Relaxed structures from a DFT study of an adatom of Cl on free-standing monolayer arsenene (buckled honeycomb)

They can include metastable forms and reference structures, such as a clean host or a free molecule. Learned potentials proposed many of the starting structures, and made any amorphous part.

A slab (As72Cl, charge +2, net moment 1 μB), relaxed in r2SCAN+rVV10:
73
Lattice="21.371 0 0 -10.6855 18.5078 0 0 0 17" pbc="T T F"
As 0.003 0.217 6.978
As -8.71 15.316 6.973
As 8.723 15.32 6.973
As 3.599 0.018 7.102
As 17.778 0.023 7.095
As 10.694 12.304 7.095
As 14.231 0 7.196
As -1.783 3.144 7.178
As 1.798 3.14 7.19
As 5.356 3.101 7.217
As 8.912 3.087 7.226
As 12.468 3.088 7.218
As 16.025 3.105 7.198
As 10.691 6.168 7.223
As 14.26 6.173 7.235
As 8.901 9.239 7.21
As 12.486 9.238 7.197
As -7.068 12.299 7.163
As 7.089 12.302 7.181
As -5.277 15.401 7.165
As 5.294 15.403 7.17
As -3.535 18.506 7.201
As 0.006 18.502 7.234
As -3.548 6.187 7.268
As 0.013 6.195 7.291
As 3.57 6.184 7.292
As 7.124 6.172 7.256
As -5.312 9.243 7.259
As 5.337 9.245 7.287
As -1.759 9.252 7.319
As 1.79 9.252 7.332
As -3.522 12.319 7.266
As 0.015 12.326 7.316
As 3.549 12.321 7.283
As -1.753 15.409 7.259
As 1.776 15.409 7.262
As 10.689 16.454 7.856
As 1.789 1.026 8.483
As 16.031 1.03 8.547
As 19.574 1.032 8.474
As 8.913 13.366 8.475
As 12.468 13.359 8.468
As -7.112 16.459 8.471
As 7.115 16.468 8.47
As 5.331 1.021 8.558
As 8.896 1.036 8.611
As 12.463 1.039 8.606
As -0.006 4.105 8.611
As 3.564 4.104 8.629
As 7.121 4.111 8.626
As 10.68 4.121 8.612
As 14.239 4.116 8.607
As 17.798 4.109 8.606
As 8.909 7.208 8.623
As 12.459 7.208 8.609
As 16.017 7.199 8.647
As 7.137 10.292 8.621
As 10.689 10.303 8.551
As 14.24 10.286 8.596
As -5.347 13.373 8.585
As 5.351 13.382 8.602
As -3.565 16.462 8.599
As -0.002 16.466 8.645
As 3.563 16.469 8.6
As -1.789 7.195 8.69
As 1.78 7.195 8.706
As 5.35 7.199 8.678
As -3.57 10.288 8.677
As -0.003 10.289 8.721
As 3.568 10.292 8.701
As -1.786 13.377 8.676
As 1.783 13.381 8.684
Cl 10.689 16.451 10.027

A slab (As72Cl, charge +1), relaxed in r2SCAN+rVV10:
73
Lattice="21.371 0 0 -10.6855 18.5078 0 0 0 17" pbc="T T F"
As -1.783 3.301 6.98
As -10.5 18.4 6.975
As 6.935 18.4 6.979
As 1.812 3.104 7.095
As 15.995 3.103 7.103
As 8.903 15.387 7.094
As 5.363 3.079 7.205
As 12.447 3.079 7.213
As -3.57 6.23 7.192
As 0.006 6.231 7.189
As 3.566 6.19 7.206
As 7.125 6.17 7.221
As 10.685 6.169 7.225
As 14.242 6.189 7.213
As 5.332 9.26 7.249
As 8.904 9.252 7.221
As 7.108 12.324 7.206
As 10.7 12.323 7.205
As -8.856 15.386 7.182
As 5.292 15.386 7.188
As -7.067 18.483 7.182
As 3.505 18.483 7.191
As 8.905 3.072 7.251
As -5.334 9.277 7.302
As -1.782 9.288 7.322
As 1.771 9.278 7.299
As 12.477 9.259 7.252
As -7.098 12.333 7.298
As 3.536 12.334 7.299
As -5.313 15.405 7.317
As 1.751 15.406 7.321
As -3.545 18.488 7.297
As -0.016 18.488 7.301
As -3.552 12.343 7.376
As -0.01 12.344 7.376
As -1.781 15.411 7.375
As 19.59 1.028 7.847
As 1.786 1.04 8.464
As 16.023 1.04 8.472
As 0.013 4.11 8.468
As 3.552 4.107 8.539
As 14.256 4.107 8.548
As 17.796 4.11 8.473
As 8.904 13.378 8.539
As 7.132 16.44 8.467
As 10.677 16.441 8.464
As 5.333 1.042 8.607
As 12.474 1.042 8.615
As 7.118 4.119 8.602
As 10.688 4.119 8.607
As -1.781 7.18 8.614
As 1.789 7.183 8.61
As 5.346 7.19 8.602
As 8.903 7.198 8.596
As 12.462 7.191 8.607
As 16.02 7.183 8.616
As 7.131 10.283 8.602
As 10.677 10.283 8.603
As 5.359 13.366 8.61
As 12.449 13.367 8.607
As -7.14 16.46 8.606
As 3.577 16.459 8.613
As 8.903 1.043 8.665
As -3.568 10.269 8.721
As 0.006 10.269 8.721
As 3.575 10.274 8.664
As 14.233 10.275 8.666
As -5.358 13.368 8.718
As 1.795 13.367 8.72
As -3.571 16.463 8.717
As 0.007 16.463 8.721
As -1.782 13.367 8.767
Cl 19.592 1.026 10.025

A slab (As72Cl, net moment 1 μB), relaxed in r2SCAN+rVV10:
73
Lattice="21.371 0 0 -10.6855 18.5078 0 0 0 17" pbc="T T F"
As 7.115 0.008 6.74
As 10.677 0.007 6.709
As 14.238 0.008 6.74
As 8.903 3.091 6.75
As 1.783 9.242 6.736
As 5.347 9.25 6.747
As -3.574 12.332 6.735
As -0.007 12.331 6.699
As 3.563 12.329 6.707
As -1.792 15.422 6.701
As 1.779 15.422 6.69
As 5.345 15.412 6.739
As 3.562 0.008 6.809
As 5.333 3.091 6.803
As 12.473 3.09 6.757
As 16.05 3.089 6.829
As 0.006 6.165 6.804
As 3.562 6.157 6.801
As 7.125 6.17 6.77
As 10.689 6.174 6.766
As 14.254 6.168 6.796
As 17.809 6.151 6.838
As -1.79 9.24 6.754
As 16.025 9.246 6.778
As 8.91 9.255 6.766
As 12.467 9.255 6.781
As 7.131 12.341 6.756
As 10.688 12.346 6.796
As 14.239 12.339 6.779
As -5.359 15.423 6.758
As 8.919 15.44 6.829
As 12.453 15.433 6.841
As 7.028 18.452 6.793
As 0.062 -0.001 6.945
As -1.75 3.14 6.941
As 1.771 3.08 6.925
As 8.909 1.021 8.1
As 12.442 1.018 8.104
As 7.138 4.115 8.143
As 10.685 4.11 8.125
As 1.786 7.22 8.15
As 5.351 7.21 8.141
As 8.907 7.199 8.135
As -3.558 10.29 8.125
As 0.002 10.291 8.092
As 3.557 10.29 8.097
As 7.12 10.284 8.123
As 14.249 10.283 8.149
As -5.334 13.366 8.127
As -1.777 13.369 8.076
As 1.775 13.366 8.061
As 5.321 13.35 8.102
As -3.553 16.449 8.096
As -0.003 16.447 8.062
As 3.545 16.442 8.084
As 5.366 1.022 8.155
As 15.983 1.01 8.166
As 19.609 1.041 8.219
As 3.593 4.132 8.217
As 14.235 4.108 8.161
As -1.77 7.214 8.167
As 12.461 7.197 8.151
As 16.021 7.208 8.176
As 10.682 10.279 8.151
As 8.893 13.359 8.16
As 12.472 13.355 8.177
As 7.085 16.422 8.166
As -7.103 16.453 8.172
As 1.853 1.016 8.293
As 17.783 4.128 8.261
As 0.024 4.184 8.291
As 10.685 16.421 8.263
Cl -0.827 1.581 10.31

A slab (As72Cl, net moment 1 μB), relaxed in r2SCAN+rVV10:
73
Lattice="21.371 0 0 -10.6855 18.5078 0 0 0 17" pbc="T T F"
As 7.102 -0.001 6.718
As 10.667 -0.002 6.699
As 8.892 3.082 6.727
As 7.113 6.163 6.74
As -1.805 9.231 6.731
As 1.77 9.236 6.706
As 5.336 9.245 6.723
As -3.589 12.324 6.716
As -0.02 12.325 6.678
As 3.552 12.325 6.696
As -5.376 15.415 6.745
As -1.804 15.415 6.684
As 1.768 15.416 6.687
As 3.544 -0.002 6.796
As 14.227 -0.001 6.751
As 5.319 3.081 6.773
As 12.462 3.08 6.754
As 16.036 3.077 6.839
As 3.549 6.149 6.767
As 17.795 6.139 6.832
As -0.009 6.153 6.783
As 10.679 6.166 6.75
As 14.241 6.158 6.791
As 12.453 9.247 6.773
As 16.009 9.237 6.765
As 8.899 9.25 6.752
As 7.119 12.337 6.758
As 10.673 12.34 6.8
As 14.223 12.333 6.773
As 5.332 15.406 6.752
As 8.904 15.433 6.848
As 12.434 15.426 6.846
As 7.013 18.443 6.818
As -1.766 3.126 6.948
As 1.755 3.069 6.909
As -10.641 18.498 6.956
As 1.759 13.355 8.049
As 5.353 1.017 8.13
As 8.893 1.015 8.081
As 12.423 1.011 8.104
As 7.123 4.108 8.113
As 10.668 4.103 8.11
As -1.779 7.208 8.149
As 1.775 7.213 8.119
As 5.337 7.2 8.109
As 8.891 7.189 8.114
As 12.447 7.189 8.141
As -3.569 10.282 8.106
As -0.01 10.281 8.066
As 3.543 10.278 8.074
As 7.105 10.271 8.111
As 10.668 10.267 8.145
As 14.237 10.274 8.14
As 5.305 13.338 8.105
As -5.345 13.358 8.114
As -1.791 13.36 8.056
As -3.566 16.443 8.078
As -0.02 16.438 8.052
As 3.527 16.432 8.094
As 15.966 1.002 8.183
As 19.599 1.035 8.239
As 3.582 4.126 8.188
As 14.219 4.101 8.162
As 16.009 7.202 8.167
As 8.879 13.347 8.171
As 12.461 13.346 8.179
As -7.114 16.447 8.165
As 7.069 16.411 8.187
As 1.846 1.011 8.287
As 17.771 4.123 8.265
As 0.016 4.18 8.28
As 10.674 16.413 8.277
Cl -0.83 1.585 10.322

A slab (As72Cl, charge +1), relaxed in HSE06:
73
Lattice="21.3954 0 0 -10.6977 18.5289 0 0 0 17" pbc="T T F"
As -1.783 3.297 6.974
As -10.516 18.424 6.974
As 6.951 18.424 6.975
As 1.807 3.101 7.06
As 5.363 3.082 7.119
As 8.915 3.077 7.139
As 12.468 3.081 7.12
As 16.024 3.101 7.061
As -3.57 6.226 7.126
As 0.005 6.226 7.126
As 3.568 6.191 7.12
As 7.132 6.176 7.111
As 10.699 6.176 7.111
As 14.263 6.19 7.119
As 5.34 9.27 7.14
As 8.915 9.265 7.112
As 12.491 9.27 7.138
As 7.12 12.344 7.121
As 10.71 12.344 7.119
As -8.873 15.411 7.125
As 5.308 15.411 7.128
As 8.915 15.414 7.061
As -7.085 18.508 7.125
As 3.521 18.507 7.128
As -5.341 9.283 7.187
As -1.782 9.289 7.211
As 1.776 9.283 7.189
As -7.111 12.35 7.187
As 3.547 12.35 7.19
As -3.558 12.357 7.243
As -0.006 12.357 7.244
As -5.327 15.428 7.21
As -1.782 15.432 7.243
As 1.762 15.428 7.213
As -3.553 18.513 7.188
As -0.011 18.513 7.189
As 19.613 1.029 7.859
As 1.803 1.043 8.436
As 16.028 1.043 8.438
As 0.023 4.127 8.436
As 17.808 4.127 8.437
As 7.135 16.446 8.438
As 10.696 16.446 8.437
As 5.352 1.043 8.517
As 8.915 1.044 8.546
As 12.478 1.043 8.519
As 3.568 4.118 8.466
As 7.133 4.126 8.492
As 10.698 4.126 8.492
As 14.263 4.118 8.467
As -1.782 7.2 8.53
As 1.797 7.201 8.518
As 5.357 7.201 8.493
As 8.915 7.205 8.477
As 12.473 7.202 8.492
As 16.033 7.201 8.518
As 3.579 10.286 8.547
As 7.14 10.288 8.493
As 10.691 10.289 8.492
As 14.252 10.286 8.545
As 5.36 13.372 8.52
As 8.916 13.38 8.467
As 12.471 13.372 8.517
As -7.136 16.473 8.53
As 3.571 16.473 8.533
As -3.572 10.287 8.592
As 0.007 10.287 8.594
As -5.357 13.38 8.592
As -1.783 13.382 8.624
As 1.792 13.38 8.595
As -3.568 16.479 8.593
As 0.003 16.479 8.594
Cl 19.614 1.03 10.026

A slab (As72Cl, net moment 1 μB), relaxed in HSE06:
73
Lattice="21.3954 0 0 -10.6977 18.5289 0 0 0 17" pbc="T T F"
As 7.12 0.009 6.696
As 10.691 0.007 6.664
As 14.261 0.009 6.722
As 8.915 3.095 6.699
As 12.492 3.093 6.722
As 7.133 6.177 6.718
As 10.705 6.181 6.716
As -1.791 9.246 6.723
As 1.785 9.25 6.696
As 5.354 9.261 6.698
As 8.922 9.268 6.716
As 12.483 9.266 6.737
As 16.045 9.255 6.742
As -3.578 12.345 6.692
As -0.007 12.344 6.655
As 3.569 12.344 6.664
As 7.142 12.361 6.722
As 14.254 12.356 6.742
As -5.37 15.443 6.723
As -1.794 15.439 6.655
As 1.784 15.441 6.652
As 5.355 15.434 6.722
As 3.557 0.012 6.799
As 5.336 3.094 6.766
As 16.076 3.089 6.833
As 0.005 6.163 6.799
As 3.564 6.162 6.766
As 14.275 6.172 6.764
As 17.834 6.151 6.83
As 10.7 12.365 6.764
As 8.93 15.466 6.833
As 12.461 15.458 6.83
As 7.043 18.478 6.829
As 1.769 3.08 6.933
As 0.055 0.009 6.99
As -1.748 3.131 6.99
As 8.919 1.024 8.046
As 0.005 10.304 8.047
As 3.563 10.301 8.046
As -1.778 13.385 8.025
As 1.777 13.38 8.012
As -3.555 16.469 8.047
As -0.005 16.466 8.012
As 5.379 1.026 8.116
As 12.45 1.02 8.064
As 7.15 4.122 8.088
As 10.695 4.116 8.071
As 14.244 4.116 8.133
As -1.77 7.228 8.147
As 1.795 7.234 8.116
As 5.362 7.22 8.088
As 8.918 7.208 8.077
As 12.474 7.207 8.101
As 16.037 7.221 8.143
As -3.562 10.304 8.082
As 7.129 10.293 8.071
As 10.695 10.287 8.101
As 14.265 10.295 8.102
As -5.338 13.381 8.082
As 5.325 13.361 8.063
As 8.903 13.366 8.133
As 12.488 13.366 8.143
As -7.106 16.47 8.148
As 3.544 16.458 8.054
As 15.987 1.01 8.169
As 3.608 4.142 8.188
As 7.086 16.428 8.169
As 1.872 1.02 8.305
As 19.641 1.046 8.291
As 17.795 4.142 8.271
As 0.036 4.199 8.305
As 10.702 16.428 8.271
Cl -0.808 1.593 10.348

A slab (As72Cl, charge -1), relaxed in r2SCAN+rVV10:
73
Lattice="21.371 0 0 -10.6855 18.5078 0 0 0 17" pbc="T T F"
As 10.682 0.02 6.613
As -3.581 12.332 6.624
As -0.001 12.324 6.577
As 3.58 12.329 6.62
As -1.798 15.432 6.581
As 1.792 15.431 6.572
As 7.089 0.028 6.681
As 14.278 0.027 6.656
As 8.887 3.097 6.702
As 12.477 3.098 6.684
As 10.682 6.176 6.718
As 14.258 6.166 6.738
As -1.789 9.215 6.665
As 1.79 9.213 6.672
As 5.346 9.236 6.71
As 16.024 9.241 6.696
As 8.907 9.254 6.731
As 12.461 9.256 6.724
As 7.142 12.345 6.71
As 14.23 12.348 6.713
As -5.384 15.438 6.686
As 5.383 15.436 6.668
As 3.506 0.032 6.819
As 17.868 0.032 6.798
As 5.293 3.097 6.842
As 16.077 3.097 6.808
As 0.002 6.104 6.802
As 3.549 6.121 6.838
As 17.824 6.124 6.813
As 7.11 6.163 6.764
As 10.686 12.354 6.769
As 8.941 15.458 6.837
As 12.434 15.459 6.846
As 0.004 0.057 7.135
As -1.728 3.056 7.12
As 1.733 3.055 7.135
As -1.772 13.372 7.944
As 1.772 13.373 7.939
As 0.001 16.445 7.938
As 8.916 1.012 8.024
As 12.459 1.014 8.008
As -3.551 10.297 8.02
As -0.002 10.294 7.984
As 3.549 10.3 8.027
As -5.322 13.367 8.035
As 5.322 13.371 8.025
As -3.55 16.446 7.998
As 3.551 16.449 7.978
As 5.349 0.999 8.139
As 16.019 1.002 8.108
As 7.143 4.106 8.131
As 10.688 4.103 8.059
As 14.231 4.106 8.102
As -1.761 7.218 8.115
As 1.755 7.22 8.127
As 5.344 7.217 8.133
As 8.909 7.199 8.101
As 12.465 7.197 8.088
As 16.026 7.215 8.108
As 7.114 10.288 8.077
As 10.687 10.278 8.105
As 14.257 10.285 8.07
As 8.888 13.357 8.134
As 12.482 13.356 8.139
As -7.094 16.462 8.142
As 7.092 16.463 8.124
As 3.604 4.139 8.318
As 17.763 4.14 8.288
As 10.684 16.402 8.318
As 1.842 0.994 8.504
As 19.523 0.994 8.486
As -0.003 4.189 8.488
Cl -0.004 2.054 10.428

A slab (As72Cl, charge -1), relaxed in HSE06:
73
Lattice="21.3954 0 0 -10.6977 18.5289 0 0 0 17" pbc="T T F"
As -0.001 12.329 6.544
As -1.8 15.45 6.54
As 1.799 15.451 6.536
As 10.698 0.029 6.603
As -3.588 12.336 6.599
As 3.587 12.336 6.591
As 7.095 0.036 6.667
As 14.3 0.037 6.67
As 8.9 3.108 6.73
As 12.495 3.109 6.733
As -1.794 9.211 6.683
As 1.791 9.211 6.678
As 5.356 9.239 6.718
As 16.039 9.239 6.729
As 7.154 12.353 6.7
As 14.242 12.352 6.707
As -5.396 15.457 6.656
As 5.395 15.458 6.653
As 3.498 0.043 6.836
As 17.896 0.043 6.839
As 7.122 6.169 6.8
As 10.698 6.182 6.775
As 14.274 6.17 6.808
As 8.921 9.257 6.758
As 12.475 9.257 6.764
As 10.698 12.361 6.771
As 8.951 15.478 6.838
As 12.443 15.478 6.839
As 5.298 3.105 6.868
As 16.095 3.105 6.874
As -0.001 6.098 6.864
As 3.551 6.125 6.873
As 17.842 6.126 6.88
As -0.001 0.063 7.173
As -1.731 3.06 7.191
As 1.729 3.06 7.19
As -1.773 13.388 7.899
As 1.774 13.388 7.895
As 0 16.457 7.898
As 8.924 1.003 8.017
As 12.47 1.002 8.019
As -3.552 10.318 8.02
As 0.001 10.314 7.972
As 3.552 10.318 8.011
As -5.326 13.386 8.002
As 5.325 13.385 7.995
As -3.553 16.46 7.957
As 3.552 16.459 7.955
As 5.36 0.993 8.139
As 16.034 0.992 8.144
As 10.696 4.101 8.102
As 8.915 7.21 8.138
As 12.477 7.209 8.144
As 7.118 10.305 8.078
As 10.696 10.296 8.123
As 14.275 10.306 8.087
As 8.896 13.371 8.123
As 12.497 13.372 8.126
As -7.099 16.474 8.124
As 7.098 16.472 8.124
As 7.15 4.107 8.157
As 14.244 4.106 8.164
As -1.761 7.234 8.161
As 1.762 7.235 8.156
As 5.35 7.23 8.154
As 16.045 7.23 8.164
As 10.697 16.409 8.32
As 3.615 4.144 8.35
As 17.78 4.144 8.356
As 1.846 0.987 8.537
As 19.549 0.987 8.539
As 0 4.187 8.555
Cl 0.001 2.043 10.464

A slab (As72Cl, charge -2, net moment 1 μB), relaxed in r2SCAN+rVV10:
73
Lattice="21.371 0 0 -10.6855 18.5078 0 0 0 17" pbc="T T F"
As -1.781 9.259 6.477
As -3.558 12.34 6.482
As -0.004 12.34 6.48
As 0.013 6.117 6.609
As 17.797 6.118 6.611
As 1.809 9.239 6.556
As 16.001 9.239 6.56
As 3.613 12.358 6.609
As 14.198 12.357 6.612
As -5.38 15.463 6.621
As -1.78 15.459 6.572
As 1.82 15.463 6.62
As 7.11 0.015 6.688
As 10.701 0.016 6.688
As 5.307 3.064 6.726
As 8.906 3.086 6.672
As 12.504 3.064 6.728
As 3.566 6.15 6.672
As 7.125 6.169 6.662
As 10.686 6.169 6.664
As 14.244 6.15 6.676
As 5.363 9.262 6.666
As 8.906 9.298 6.712
As 12.449 9.262 6.671
As 3.508 0.037 6.834
As 14.302 0.037 6.833
As 1.784 3.02 6.828
As 16.026 3.021 6.829
As 19.591 3.002 6.808
As 7.182 12.373 6.818
As 10.629 12.373 6.82
As 5.415 15.469 6.813
As 12.396 15.468 6.813
As 8.905 15.489 7.175
As 7.178 18.479 7.178
As 10.633 18.479 7.179
As -1.78 7.21 7.897
As -3.531 10.3 7.853
As -0.029 10.3 7.851
As -1.78 13.332 7.859
As -5.333 13.362 7.905
As 1.773 13.361 7.902
As 8.905 1.028 8.04
As 7.138 4.125 8.037
As 10.672 4.125 8.038
As 1.763 7.219 7.965
As 5.34 7.203 8.022
As 8.905 7.185 8.028
As 12.47 7.202 8.026
As 16.048 7.219 7.969
As 3.537 10.29 7.963
As 14.273 10.29 7.967
As -3.554 16.427 7.982
As -0.006 16.427 7.981
As 5.351 1.037 8.116
As 12.459 1.036 8.117
As 3.57 4.121 8.108
As 14.24 4.12 8.111
As -0.03 4.153 8.096
As 17.841 4.153 8.097
As 7.125 10.274 8.097
As 10.685 10.274 8.099
As 5.296 13.373 8.094
As 12.514 13.374 8.096
As -7.105 16.408 8.104
As 3.544 16.408 8.104
As 1.848 1.07 8.331
As 15.963 1.069 8.331
As 8.905 13.29 8.32
As 19.591 1.116 8.527
As 7.052 16.41 8.526
As 10.759 16.41 8.527
Cl 8.905 17.48 10.523

A slab (As72Cl, charge +1), relaxed in HSE06:
73
Lattice="21.3954 0 0 -10.6977 18.5289 0 0 0 17" pbc="T T F"
As -1.769 3.309 6.976
As -10.5 18.431 6.976
As 6.958 18.429 6.99
As 1.825 3.113 7.074
As 16.031 3.11 7.083
As 8.926 15.417 7.084
As 5.383 3.089 7.166
As 8.931 3.081 7.213
As 12.477 3.087 7.181
As -3.556 6.243 7.156
As 0.02 6.244 7.158
As 3.584 6.206 7.166
As 7.146 6.185 7.173
As 10.711 6.182 7.172
As 14.275 6.201 7.164
As 5.35 9.282 7.213
As 8.927 9.273 7.172
As 12.506 9.279 7.194
As 7.128 12.35 7.181
As 10.725 12.35 7.164
As -8.852 15.416 7.156
As 5.314 15.415 7.184
As -7.063 18.513 7.159
As 3.526 18.512 7.184
As -5.323 9.298 7.252
As -1.767 9.307 7.288
As 1.788 9.3 7.268
As -7.09 12.359 7.252
As -3.539 12.368 7.342
As 0.004 12.368 7.349
As 3.556 12.358 7.277
As -5.303 15.434 7.288
As -1.768 15.438 7.35
As 1.772 15.434 7.3
As -3.533 18.516 7.269
As 0 18.518 7.278
As 19.627 1.038 7.857
As 1.811 1.052 8.447
As 0.034 4.131 8.446
As 17.826 4.132 8.448
As 10.709 16.46 8.449
As 16.05 1.055 8.464
As 3.576 4.124 8.498
As 14.284 4.127 8.507
As 8.929 7.214 8.539
As 12.49 7.21 8.545
As 10.706 10.3 8.545
As 8.933 13.395 8.508
As 7.156 16.46 8.464
As 5.356 1.054 8.57
As 8.927 1.056 8.632
As 12.499 1.056 8.59
As 7.142 4.135 8.553
As 10.714 4.137 8.559
As -1.769 7.198 8.574
As 1.808 7.2 8.57
As 5.368 7.206 8.553
As 16.05 7.203 8.562
As 3.595 10.291 8.631
As 7.156 10.298 8.559
As 14.263 10.294 8.607
As 5.38 13.385 8.59
As 12.48 13.386 8.563
As -7.132 16.486 8.575
As 3.592 16.485 8.6
As -3.561 10.288 8.676
As 0.02 10.289 8.685
As -5.351 13.389 8.676
As -1.77 13.39 8.734
As 1.81 13.391 8.69
As -3.56 16.49 8.686
As 0.021 16.49 8.69
Cl 19.635 1.043 10.024

A slab (As72Cl, net moment 1 μB), relaxed in HSE06:
73
Lattice="21.3954 0 0 -10.6977 18.5289 0 0 0 17" pbc="T T F"
As 7.127 0.011 6.726
As 10.693 0.01 6.671
As 14.263 0.011 6.698
As 8.893 3.097 6.72
As 12.469 3.098 6.692
As 10.679 6.187 6.712
As 14.25 6.184 6.706
As 17.821 6.169 6.75
As -1.795 9.259 6.694
As 1.781 9.253 6.723
As 5.34 9.262 6.743
As 8.901 9.273 6.739
As 12.462 9.276 6.716
As 16.03 9.27 6.696
As -3.578 12.351 6.675
As -0.004 12.351 6.666
As 3.567 12.352 6.701
As 7.13 12.362 6.748
As 14.244 12.366 6.728
As -5.362 15.437 6.73
As -1.793 15.445 6.667
As 1.783 15.444 6.668
As 5.358 15.448 6.731
As 17.828 0.015 6.796
As 5.31 3.094 6.825
As 16.048 3.097 6.751
As -0.015 6.169 6.788
As 3.551 6.159 6.823
As 7.11 6.179 6.761
As 10.684 12.37 6.768
As 8.922 15.461 6.831
As 12.455 15.469 6.832
As -7.051 18.481 6.819
As -1.779 3.084 6.918
As 21.327 0.011 6.976
As 1.738 3.14 6.973
As 12.467 1.032 8.047
As -3.574 10.303 8.049
As -1.787 13.384 8.027
As 1.768 13.389 8.038
As -0.005 16.472 8.026
As 8.934 1.027 8.068
As 16.007 1.034 8.11
As 7.14 4.121 8.128
As 10.69 4.122 8.067
As 14.237 4.128 8.075
As -1.807 7.236 8.105
As 1.759 7.232 8.141
As 5.347 7.225 8.14
As 8.911 7.211 8.1
As 12.468 7.211 8.072
As 16.024 7.222 8.076
As -0.015 10.307 8.051
As 3.551 10.307 8.085
As 7.12 10.299 8.106
As 10.69 10.292 8.104
As 14.256 10.296 8.074
As -5.337 13.366 8.074
As 5.328 13.386 8.091
As 8.897 13.372 8.148
As 12.481 13.373 8.137
As -3.555 16.464 8.065
As 3.545 16.476 8.056
As 5.395 1.017 8.163
As 17.776 4.148 8.17
As -7.098 16.436 8.167
As 7.096 16.477 8.15
As 19.516 1.028 8.296
As 1.745 1.051 8.268
As 3.589 4.147 8.26
As -0.047 4.202 8.291
As 10.684 16.436 8.266
Cl 0.808 1.593 10.334

A slab (As72Cl, net moment 1 μB), relaxed in HSE06:
73
Lattice="21.3954 0 0 -10.6977 18.5289 0 0 0 17" pbc="T T F"
As 7.107 0.001 6.715
As 10.674 -0.002 6.674
As 14.244 0.003 6.709
As 8.898 3.086 6.714
As 12.477 3.087 6.724
As 7.115 6.167 6.734
As 10.691 6.172 6.719
As 1.767 9.241 6.735
As 5.335 9.249 6.71
As 8.907 9.256 6.704
As 12.474 9.256 6.73
As -3.588 12.335 6.72
As -0.023 12.332 6.687
As 3.548 12.331 6.669
As 7.124 12.349 6.695
As 14.247 12.347 6.738
As 10.689 12.355 6.734
As -5.378 15.435 6.732
As -1.808 15.429 6.678
As 1.765 15.431 6.657
As 5.337 15.425 6.694
As 3.547 0.007 6.803
As 5.321 3.088 6.79
As 16.064 3.087 6.832
As -0.008 6.159 6.838
As 3.547 6.156 6.801
As 14.265 6.166 6.772
As -1.803 9.238 6.766
As 16.037 9.247 6.762
As 8.918 15.46 6.793
As 12.453 15.451 6.808
As 7.03 18.475 6.801
As 17.824 6.148 6.856
As 0.044 0.006 6.974
As -1.76 3.13 6.999
As 1.757 3.078 6.952
As 1.768 13.376 8.027
As 5.318 13.357 8.044
As -0.015 16.46 8.026
As 3.537 16.451 8.04
As 5.363 1.015 8.133
As 8.908 1.016 8.062
As 12.441 1.011 8.064
As 7.138 4.115 8.108
As 10.684 4.11 8.079
As 14.231 4.106 8.136
As 5.352 7.215 8.11
As 8.907 7.205 8.079
As 12.459 7.202 8.102
As -3.58 10.298 8.115
As -0.008 10.299 8.089
As 3.555 10.298 8.065
As 7.12 10.291 8.06
As 10.68 10.285 8.082
As 14.246 10.289 8.105
As -5.358 13.374 8.093
As -1.793 13.379 8.056
As 8.89 13.362 8.095
As 12.469 13.36 8.121
As 7.075 16.42 8.132
As -7.125 16.46 8.143
As -3.57 16.461 8.066
As 15.977 0.999 8.153
As 3.594 4.132 8.217
As -1.787 7.219 8.188
As 1.783 7.226 8.157
As 16.019 7.212 8.163
As 10.684 16.417 8.24
As 1.854 1.006 8.307
As 19.625 1.031 8.276
As 17.779 4.129 8.282
As 0.02 4.185 8.33
Cl -0.834 1.555 10.343

A slab (As72Cl, charge -1), relaxed in HSE06:
73
Lattice="21.3954 0 0 -10.6977 18.5289 0 0 0 17" pbc="T T F"
As -0.003 12.332 6.547
As 10.691 0.019 6.628
As -1.799 9.21 6.64
As -3.594 12.337 6.572
As 3.58 12.338 6.626
As -1.804 15.449 6.551
As 1.793 15.447 6.58
As -5.404 15.455 6.647
As 7.089 0.029 6.67
As 14.29 0.024 6.704
As 8.892 3.098 6.724
As 12.485 3.095 6.731
As 1.787 9.213 6.663
As 5.347 9.24 6.721
As 16.027 9.235 6.679
As 12.46 9.253 6.734
As 7.14 12.354 6.732
As 14.228 12.352 6.683
As 5.383 15.452 6.704
As 3.488 0.035 6.828
As -0.008 6.091 6.82
As 3.545 6.121 6.847
As 17.831 6.115 6.835
As 7.112 6.164 6.783
As 10.686 6.174 6.752
As 14.262 6.159 6.772
As 8.907 9.256 6.752
As 10.682 12.36 6.776
As 12.429 15.473 6.842
As 17.884 0.031 6.864
As 5.291 3.097 6.85
As 16.085 3.091 6.866
As 8.937 15.473 6.869
As -0.013 0.055 7.178
As -1.741 3.049 7.175
As 1.722 3.052 7.164
As -1.789 13.378 7.895
As 1.758 13.377 7.926
As -0.016 16.451 7.929
As 8.91 1.002 8.026
As 12.459 1.004 8.042
As -3.563 10.307 7.976
As -0.015 10.301 7.953
As 3.539 10.303 8.021
As 14.269 10.296 8.05
As -5.335 13.376 7.98
As 5.315 13.375 8.041
As -3.566 16.453 7.96
As 3.54 16.455 8.005
As 5.348 0.991 8.132
As 7.139 4.103 8.142
As 10.687 4.1 8.091
As 14.236 4.107 8.147
As -1.772 7.228 8.111
As 1.748 7.225 8.125
As 5.339 7.219 8.14
As 8.908 7.202 8.121
As 12.47 7.204 8.111
As 16.037 7.226 8.116
As 7.111 10.293 8.09
As 10.691 10.285 8.112
As 8.891 13.363 8.15
As 12.493 13.363 8.121
As -7.107 16.468 8.119
As 16.026 0.995 8.164
As 7.091 16.47 8.165
As 3.604 4.141 8.325
As 17.773 4.147 8.33
As 10.694 16.407 8.336
As 1.84 0.989 8.527
As 19.545 0.991 8.546
As -0.007 4.189 8.522
Cl 0.004 2.065 10.453
